Relaxed structures: F-43m BAs(100) on P213 OsSi(100)

4 cells of BAs(100) on 2 of OsSi(100), with [011] along [011]; the film is strained by −0.8% and −0.8% in the plane and +0.5% along its normal. The learned potential PET-MAD placed the film on the substrate, for up to three pairs of terminations. DFT then relaxed up to 6 Å on each side of the interface, with the rest of the substrate held and the rest of the film rigid, and the same atoms of each slab alone.

The interface (40 As, 40 B, 40 Os and 40 Si atoms), relaxed in r2SCAN+rVV10:
160
Lattice="4.7442 4.7442 0 -4.7442 4.7442 0 0 0 61.44" pbc="T T F"
Si -1.836 2.826 6.837
Si -1.836 7.57 6.837
Os 0.487 1.967 6.873
Os 0.487 6.711 6.873
Si 0.393 4.318 7.486
Si 0.393 9.062 7.486
Os -1.873 5.223 7.72
Os 2.871 5.223 7.72
Os -2.906 2.956 9.049
Os 1.838 2.956 9.049
Si -0.449 1.938 9.103
Si -0.449 6.682 9.103
Si -2.76 5.181 9.932
Si 1.984 5.181 9.932
Os -0.573 4.16 10.107
Os -0.573 8.905 10.107
Os 0.574 1.776 11.305
Os 0.574 6.52 11.305
Si -1.963 2.781 11.47
Si 2.781 2.781 11.47
Si -4.335 4.335 12.288
Si 0.409 4.335 12.288
Os -1.778 5.338 12.473
Os 2.966 5.338 12.473
Os -2.966 2.966 13.657
Os 1.778 2.966 13.657
Si -0.409 1.963 13.842
Si -0.409 6.707 13.842
Si -2.781 5.153 14.66
Si 1.963 5.153 14.66
Os -0.594 4.15 14.845
Os 4.15 4.15 14.845
Os 0.594 1.778 16.029
Os 0.594 6.522 16.029
Si -1.963 2.781 16.214
Si 2.781 2.781 16.214
Si -4.335 4.335 17.032
Si 0.409 4.335 17.032
Os -1.778 5.338 17.217
Os 2.966 5.338 17.217
Os -2.966 2.966 18.401
Os 1.778 2.966 18.401
Si -0.409 1.963 18.586
Si -0.409 6.707 18.586
Si -2.781 5.153 19.404
Si 1.963 5.153 19.404
Os -0.594 4.15 19.589
Os 4.15 4.15 19.589
Os 0.594 1.778 20.773
Os 0.594 6.522 20.773
Si -1.963 2.781 20.959
Si 2.781 2.781 20.959
Si -4.335 4.335 21.776
Si 0.409 4.335 21.776
Os -1.778 5.338 21.961
Os 2.966 5.338 21.961
Os -2.966 2.966 23.145
Os 1.778 2.966 23.145
Si -0.409 1.963 23.331
Si -0.409 6.707 23.331
Si -2.795 5.138 24.148
Si 1.964 5.167 24.149
Os -0.585 4.145 24.321
Os 4.136 4.155 24.338
Os 0.613 1.775 25.498
Os 0.588 6.544 25.521
Si -1.936 7.496 25.73
Si -1.928 2.777 25.795
Si 0.598 4.312 26.439
Si -4.34 4.346 26.524
Os -1.782 5.221 26.621
Os 2.964 5.327 26.762
Os 1.812 2.75 27.925
Os 1.647 7.701 27.991
Si -0.528 6.69 28.064
Si -0.477 1.815 28.539
Os -0.439 4.154 28.64
Si 1.768 5.078 28.87
Si -3.074 5.277 28.895
Os 4.035 4.351 29.373
As 0.964 7.524 30.424
As -1.355 4.974 30.623
B -0.523 0.709 31.529
B 3.013 4.279 31.49
B -0.05 6.168 31.594
B -2.466 3.686 31.689
As -1.197 2.41 32.615
As 1.262 4.911 32.577
As -1.203 7.389 32.725
As -3.666 4.899 32.761
B 0.031 3.673 33.768
B -2.423 6.14 33.857
B 2.338 6.086 33.907
B -0.014 8.45 34.004
As -1.192 4.896 35.01
As 1.161 2.545 35.079
As 3.526 4.909 35.113
As 1.178 7.262 35.12
B -0.018 1.344 36.28
B -2.39 3.716 36.28
B 2.354 3.716 36.28
B -0.018 6.088 36.28
As -1.204 2.53 37.48
As -3.576 4.902 37.48
As 1.168 4.903 37.48
As -1.204 7.275 37.48
B -0.018 3.716 38.681
B -2.39 6.088 38.681
B 2.354 6.089 38.681
B -0.018 8.461 38.681
As 1.168 2.53 39.882
As -1.204 4.902 39.882
As 3.54 4.903 39.882
As 1.168 7.274 39.882
B -0.018 1.344 41.083
B -2.39 3.716 41.083
B 2.354 3.716 41.083
B -0.018 6.088 41.083
As -1.204 2.53 42.284
As -3.576 4.902 42.284
As 1.168 4.903 42.284
As -1.204 7.275 42.284
B -0.018 3.716 43.485
B -2.39 6.088 43.485
B 2.354 6.089 43.485
B -0.018 8.461 43.485
As 1.168 2.53 44.686
As -1.204 4.902 44.686
As 3.54 4.903 44.686
As 1.168 7.274 44.686
B -0.018 1.344 45.887
B -2.39 3.716 45.887
B 2.354 3.716 45.887
B -0.018 6.088 45.887
As -1.204 2.53 47.088
As -3.576 4.902 47.088
As 1.168 4.903 47.088
As -1.204 7.275 47.088
B -0.018 3.716 48.288
B -2.39 6.088 48.288
B 2.354 6.089 48.288
B -0.018 8.461 48.288
As -1.193 4.915 49.432
As 1.162 7.27 49.432
As 1.181 2.545 49.539
As 3.531 4.895 49.538
B -2.386 3.719 50.544
B -0.013 6.091 50.609
B -0.016 1.346 50.73
B 2.355 3.72 50.837
As -1.24 2.571 51.853
As -3.534 4.87 51.853
As 1.099 4.977 51.991
As -1.129 7.208 51.985
B -0.555 4.169 52.873
B -1.936 5.555 52.876
B 1.907 6.632 52.876
B 0.523 8.016 52.878
As -1.501 4.611 54.627
As 1.467 7.585 54.628

The strained slab of F-43m BAs(100) alone (40 As and 40 B atoms), relaxed in r2SCAN+rVV10:
80
Lattice="4.7442 4.7442 0 -4.7442 4.7442 0 0 0 38.4" pbc="T T F"
As -1.693 5.4 7.116
As 0.766 7.684 7.219
B -2.403 3.76 8.191
B -0.054 6.111 8.191
B 0.614 1.934 8.693
B 1.773 3.094 8.693
As -1.192 2.584 9.37
As 1.122 4.899 9.37
As -3.558 4.918 9.494
As -1.211 7.265 9.494
B 2.38 6.071 10.549
B -0.021 3.728 10.67
B -2.332 6.039 10.742
B -0.038 8.489 10.658
As 3.531 4.92 11.841
As 1.184 7.267 11.812
As 1.181 2.526 11.862
As -1.172 4.879 11.905
B -0.004 1.339 13.054
B -2.376 3.711 13.054
B 2.368 3.711 13.054
B -0.004 6.083 13.054
As -1.19 2.525 14.255
As -3.562 4.897 14.255
As 1.182 4.897 14.255
As -1.19 7.269 14.255
B -0.004 3.711 15.456
B -2.376 6.083 15.456
B 2.368 6.083 15.456
B -0.004 8.455 15.456
As 1.182 2.525 16.657
As -1.19 4.897 16.657
As 3.554 4.897 16.657
As 1.182 7.269 16.657
B -0.004 1.339 17.858
B -2.376 3.711 17.858
B 2.368 3.711 17.858
B -0.004 6.083 17.858
As -1.19 2.525 19.058
As -3.562 4.897 19.058
As 1.182 4.897 19.058
As -1.19 7.269 19.058
B -0.004 3.711 20.259
B -2.376 6.083 20.259
B 2.368 6.083 20.259
B -0.004 8.455 20.259
As 1.182 2.525 21.46
As -1.19 4.897 21.46
As 3.554 4.897 21.46
As 1.182 7.269 21.46
B -0.004 1.339 22.661
B -2.376 3.711 22.661
B 2.368 3.711 22.661
B -0.004 6.083 22.661
As -1.19 2.525 23.862
As -3.562 4.897 23.862
As 1.182 4.897 23.862
As -1.19 7.269 23.862
B -0.004 3.711 25.063
B -2.376 6.083 25.063
B 2.368 6.083 25.063
B -0.004 8.455 25.063
As -1.179 4.909 26.206
As 1.176 7.264 26.206
As 1.195 2.54 26.313
As 3.545 4.889 26.312
B -2.372 3.713 27.318
B 0 6.086 27.383
B -0.002 1.341 27.504
B 2.369 3.714 27.611
As -1.226 2.566 28.628
As -3.52 4.864 28.628
As 1.113 4.972 28.765
As -1.115 7.203 28.76
B -0.541 4.164 29.648
B -1.922 5.549 29.65
B 1.921 6.626 29.651
B 0.537 8.011 29.652
As -1.487 4.606 31.402
As 1.481 7.579 31.403

The interface (40 As, 40 B, 40 Os and 40 Si atoms), relaxed in r2SCAN+rVV10:
160
Lattice="4.7442 4.7442 0 -4.7442 4.7442 0 0 0 60.48" pbc="T T F"
Si -1.836 2.826 6.735
Si -1.836 7.57 6.735
Os 0.487 1.967 6.771
Os 0.487 6.711 6.771
Si 0.393 4.318 7.385
Si 0.393 9.062 7.385
Os -1.873 5.223 7.618
Os 2.871 5.223 7.618
Os -2.906 2.956 8.947
Os 1.838 2.956 8.947
Si -0.449 1.938 9.001
Si -0.449 6.682 9.001
Si -2.76 5.181 9.831
Si 1.984 5.181 9.831
Os -0.573 4.16 10.006
Os -0.573 8.905 10.006
Os 0.574 1.776 11.203
Os 0.574 6.52 11.203
Si -1.963 2.781 11.369
Si 2.781 2.781 11.369
Si -4.335 4.335 12.186
Si 0.409 4.335 12.186
Os -1.778 5.338 12.371
Os 2.966 5.338 12.371
Os -2.966 2.966 13.556
Os 1.778 2.966 13.556
Si -0.409 1.963 13.741
Si -0.409 6.707 13.741
Si -2.781 5.153 14.558
Si 1.963 5.153 14.558
Os -0.594 4.15 14.743
Os 4.15 4.15 14.743
Os 0.594 1.778 15.928
Os 0.594 6.522 15.928
Si -1.963 2.781 16.113
Si 2.781 2.781 16.113
Si -4.335 4.335 16.93
Si 0.409 4.335 16.93
Os -1.778 5.338 17.116
Os 2.966 5.338 17.116
Os -2.966 2.966 18.3
Os 1.778 2.966 18.3
Si -0.409 1.963 18.485
Si -0.409 6.707 18.485
Si -2.781 5.153 19.303
Si 1.963 5.153 19.303
Os -0.594 4.15 19.488
Os 4.15 4.15 19.488
Os 0.594 1.778 20.672
Os 0.594 6.522 20.672
Si -1.963 2.781 20.857
Si 2.781 2.781 20.857
Si -4.335 4.335 21.675
Si 0.409 4.335 21.675
Os -1.778 5.338 21.86
Os 2.966 5.338 21.86
Os -2.966 2.966 23.044
Os 1.778 2.966 23.044
Si -0.409 1.963 23.229
Si -0.409 6.707 23.229
Si -2.768 5.146 24.059
Si 1.946 5.154 24.06
Os -0.564 4.135 24.206
Os 4.143 4.166 24.218
Os 0.6 1.791 25.41
Os 0.558 6.533 25.417
Si -1.988 2.82 25.624
Si -1.933 7.489 25.593
Si 0.375 9.081 26.408
Si 0.445 4.297 26.47
Os -1.808 5.227 26.492
Os 2.945 5.382 26.568
Os 1.958 2.792 27.802
Os 1.66 7.665 27.921
Si -0.479 6.681 28.045
Si -0.397 1.977 28.12
Si -3.143 5.203 28.606
Si 1.743 5.219 28.645
Os -0.447 4.306 28.895
Os 4.046 4.559 29.14
B -1.698 6.133 29.548
B 1.8 7.357 30.002
As 2.886 5.957 31.022
As 0.5 3.577 31.15
As 0.46 8.442 31.136
As -2.302 6.526 31.348
B -0.765 2.491 32.339
B 1.597 4.91 32.315
B -3.193 4.973 32.37
B -0.787 7.378 32.423
As -1.971 3.739 33.502
As 0.395 6.11 33.522
As 0.369 1.357 33.616
As 2.775 3.804 33.615
B -0.785 4.92 34.736
B 1.581 7.307 34.732
B 1.583 2.57 34.771
B 3.949 4.947 34.815
As 0.395 3.751 35.96
As -1.977 6.123 35.96
As 2.767 6.123 35.96
As 0.395 8.495 35.96
B -0.791 2.565 37.161
B -3.164 4.937 37.161
B 1.581 4.937 37.161
B -0.791 7.309 37.161
As 0.395 1.379 38.362
As -1.977 3.751 38.362
As 2.767 3.751 38.362
As 0.395 6.123 38.362
B 1.581 2.565 39.562
B -0.791 4.937 39.562
B 3.953 4.937 39.562
B 1.581 7.309 39.562
As 0.395 3.751 40.763
As -1.977 6.123 40.763
As 2.767 6.123 40.763
As 0.395 8.495 40.763
B -0.791 2.565 41.964
B -3.164 4.937 41.964
B 1.581 4.937 41.964
B -0.791 7.309 41.964
As 0.395 1.379 43.165
As -1.977 3.751 43.165
As 2.767 3.751 43.165
As 0.395 6.123 43.165
B 1.581 2.565 44.366
B -0.791 4.937 44.366
B 3.953 4.937 44.366
B 1.581 7.309 44.366
As 0.395 3.751 45.567
As -1.977 6.123 45.567
As 2.767 6.123 45.567
As 0.395 8.495 45.567
B -0.791 2.565 46.768
B -3.164 4.937 46.768
B 1.581 4.937 46.768
B -0.791 7.309 46.768
As 0.395 1.379 47.969
As -1.977 3.751 47.969
As 2.767 3.751 47.969
As 0.395 6.123 47.969
B 3.954 4.935 49.144
B 1.581 7.308 49.124
B 1.581 2.564 49.167
B -0.791 4.936 49.216
As 2.755 6.14 50.308
As 0.411 8.482 50.308
As 0.425 3.726 50.412
As -2.004 6.153 50.413
B -0.744 2.444 51.548
B 1.706 4.894 51.55
B -3.278 4.976 51.553
B -0.828 7.427 51.553
As -2.003 3.718 52.711
As 0.435 6.158 52.71
As 0.146 1.127 52.896
As 3.027 4.009 52.896
B -0.806 4.958 53.579
B 1.542 7.352 53.805

The strained slab of F-43m BAs(100) alone (40 As and 40 B atoms), relaxed in r2SCAN+rVV10:
80
Lattice="4.7442 4.7442 0 -4.7442 4.7442 0 0 0 38.4" pbc="T T F"
B -0.169 5.498 7.524
B 1.022 6.689 7.525
As -1.966 6.156 8.15
As 0.363 8.485 8.149
As 0.489 3.701 8.15
As 2.819 6.03 8.151
B -0.779 2.555 9.324
B -3.113 4.888 9.323
B 1.621 4.898 9.416
B -0.77 7.289 9.416
As 0.425 1.348 10.551
As -1.947 3.72 10.575
As 2.797 3.721 10.634
As 0.425 6.093 10.64
B 1.602 2.527 11.79
B -0.768 4.901 11.799
B 3.99 4.915 11.79
B 1.617 7.286 11.799
As 0.424 3.721 12.999
As -1.948 6.093 12.999
As 2.796 6.093 12.999
As 0.424 8.465 12.999
B -0.762 2.535 14.2
B -3.135 4.907 14.2
B 1.61 4.907 14.2
B -0.762 7.279 14.2
As 0.424 1.349 15.401
As -1.948 3.721 15.401
As 2.796 3.721 15.401
As 0.424 6.093 15.401
B 1.61 2.535 16.602
B -0.762 4.907 16.602
B 3.982 4.907 16.602
B 1.61 7.279 16.602
As 0.424 3.721 17.803
As -1.948 6.093 17.803
As 2.796 6.093 17.803
As 0.424 8.465 17.803
B -0.762 2.535 19.003
B -3.135 4.907 19.003
B 1.61 4.907 19.003
B -0.762 7.279 19.003
As 0.424 1.349 20.204
As -1.948 3.721 20.204
As 2.796 3.721 20.204
As 0.424 6.093 20.204
B 1.61 2.535 21.405
B -0.762 4.907 21.405
B 3.982 4.907 21.405
B 1.61 7.279 21.405
As 0.424 3.721 22.606
As -1.948 6.093 22.606
As 2.796 6.093 22.606
As 0.424 8.465 22.606
B -0.762 2.535 23.807
B -3.135 4.907 23.807
B 1.61 4.907 23.807
B -0.762 7.279 23.807
As 0.424 1.349 25.008
As -1.948 3.721 25.008
As 2.796 3.721 25.008
As 0.424 6.093 25.008
B 1.611 2.534 26.207
B 3.983 4.906 26.184
B 1.61 7.278 26.163
B -0.762 4.907 26.255
As 2.784 6.11 27.348
As 0.44 8.453 27.347
As 0.454 3.696 27.451
As -1.975 6.124 27.452
B -0.715 2.414 28.588
B -3.249 4.946 28.592
B 1.735 4.864 28.589
B -0.799 7.398 28.592
As 0.464 6.128 29.749
As -1.974 3.688 29.75
As 0.175 1.098 29.935
As 3.056 3.979 29.936
B -0.778 4.928 30.618
B 1.571 7.323 30.844
